Relaxed structures: Cu4PbGeS4Se2

In Cu4PbGeS4Se2, every Ge atom was replaced by Si, Ti or Sn. Each began in the structure of Cu4PbGeS4Se2, and the atoms and the lattice relaxed within its symmetry.

Cu4PbGeS4Se2 (Cm), relaxed in LDA (our DFT code):
{"group": "Cm", "cell": {"a": 6.554, "b": 11.461, "c": 6.565, "beta": 108.23}, "sites": [["Cu", "4b", 0.4981, 0.3173, 0.5027], ["Cu", "4b", 0.4987, 0.1755, 0.9974], ["Ge", "2a", 0.4772, 0, 0.5245], ["Pb", "2a", 0.4691, 0.5, 0.0332], ["S", "4b", 0.3495, 0.3075, 0.1481], ["S", "4b", 0.361, 0.1667, 0.64], ["Se", "2a", 0.3635, 0.5, 0.5986], ["Se", "2a", 0.403, 0, 0.14]]}

Cu4PbSiS4Se2 (Cm), relaxed in PBEsol (VASP):
{"group": "Cm", "cell": {"a": 6.591, "b": 11.468, "c": 6.604, "beta": 107.7}, "sites": [["Cu", "4b", 0.0008, 0.3258, 0.9957], ["Cu", "4b", 0.4971, 0.3164, 0.4998], ["Pb", "2a", 0.4713, 0.5, 0.0334], ["S", "4b", 0.3496, 0.3073, 0.1465], ["S", "4b", 0.3644, 0.1583, 0.6362], ["Se", "2a", 0.3475, 0.5, 0.5967], ["Se", "2a", 0.4073, 0, 0.1591], ["Si", "2a", 0.4773, 0, 0.5271]]}

Cu4TiPbS4Se2 (Cm), relaxed in PBEsol (VASP):
{"group": "Cm", "cell": {"a": 6.733, "b": 11.456, "c": 6.604, "beta": 108.52}, "sites": [["Cu", "4b", 0.0028, 0.3235, 0.9927], ["Cu", "4b", 0.4889, 0.3141, 0.4985], ["Pb", "2a", 0.493, 0.5, 0.0291], ["S", "4b", 0.3447, 0.1675, 0.6359], ["S", "4b", 0.3495, 0.3101, 0.1418], ["Se", "2a", 0.3559, 0.5, 0.5918], ["Se", "2a", 0.4249, 0, 0.1669], ["Ti", "2a", 0.4818, 0, 0.5472]]}

Cu4SnPbS4Se2 (Cm), relaxed in PBEsol (VASP):
{"group": "Cm", "cell": {"a": 6.706, "b": 11.823, "c": 6.713, "beta": 108.54}, "sites": [["Cu", "4b", 0.4965, 0.3175, 0.5008], ["Cu", "4b", 0.4984, 0.1794, 0.0016], ["Pb", "2a", 0.4671, 0.5, 0.0361], ["S", "4b", 0.348, 0.308, 0.1495], ["S", "4b", 0.3567, 0.1757, 0.6442], ["Se", "2a", 0.3844, 0.5, 0.6051], ["Se", "2a", 0.3976, 0, 0.1172], ["Sn", "2a", 0.4788, 0, 0.5221]]}

Cu4SnPbS4Se2 (Cm), relaxed in LDA (our DFT code):
{"group": "Cm", "cell": {"a": 6.633, "b": 11.684, "c": 6.641, "beta": 108.69}, "sites": [["Cu", "4b", 0.4964, 0.318, 0.5014], ["Cu", "4b", 0.4981, 0.1793, 0.0013], ["Pb", "2a", 0.468, 0.5, 0.0356], ["S", "4b", 0.3481, 0.3078, 0.1498], ["S", "4b", 0.3559, 0.177, 0.6447], ["Se", "2a", 0.3857, 0.5, 0.6044], ["Se", "2a", 0.3987, 0, 0.1159], ["Sn", "2a", 0.4782, 0, 0.5224]]}

Cu4SnPbS4Se2 (Cm), held on the lattice of Cu4PbGeS4Se2, relaxed in r2SCAN (our DFT code):
{"group": "Cm", "cell": {"a": 6.683, "b": 11.695, "c": 6.681, "beta": 108.01}, "sites": [["Cu", "4b", 0.003, 0.1827, 0.5001], ["Cu", "4b", 0.4999, 0.1797, 0.9992], ["Pb", "2a", 0.0321, 0, 0.9642], ["S", "4b", 0.1437, 0.3256, 0.3558], ["S", "4b", 0.1521, 0.1909, 0.8506], ["Se", "2a", 0.1043, 0.5, 0.8803], ["Se", "2a", 0.1183, 0, 0.3931], ["Sn", "2a", 0.0207, 0.5, 0.478]]}

Cu4SnPbS4Se2 (Cm), held on the lattice of Cu4PbGeS4Se2, relaxed in PBEsol (VASP):
{"group": "Cm", "cell": {"a": 6.629, "b": 11.592, "c": 6.639, "beta": 108.07}, "sites": [["Cu", "4b", 0.4974, 0.318, 0.5005], ["Cu", "4b", 0.4999, 0.1792, 0.9991], ["Pb", "2a", 0.4674, 0.5, 0.0365], ["S", "4b", 0.3476, 0.3076, 0.1507], ["S", "4b", 0.3548, 0.1765, 0.645], ["Se", "2a", 0.3849, 0.5, 0.6064], ["Se", "2a", 0.397, 0, 0.1169], ["Sn", "2a", 0.4785, 0, 0.5224]]}
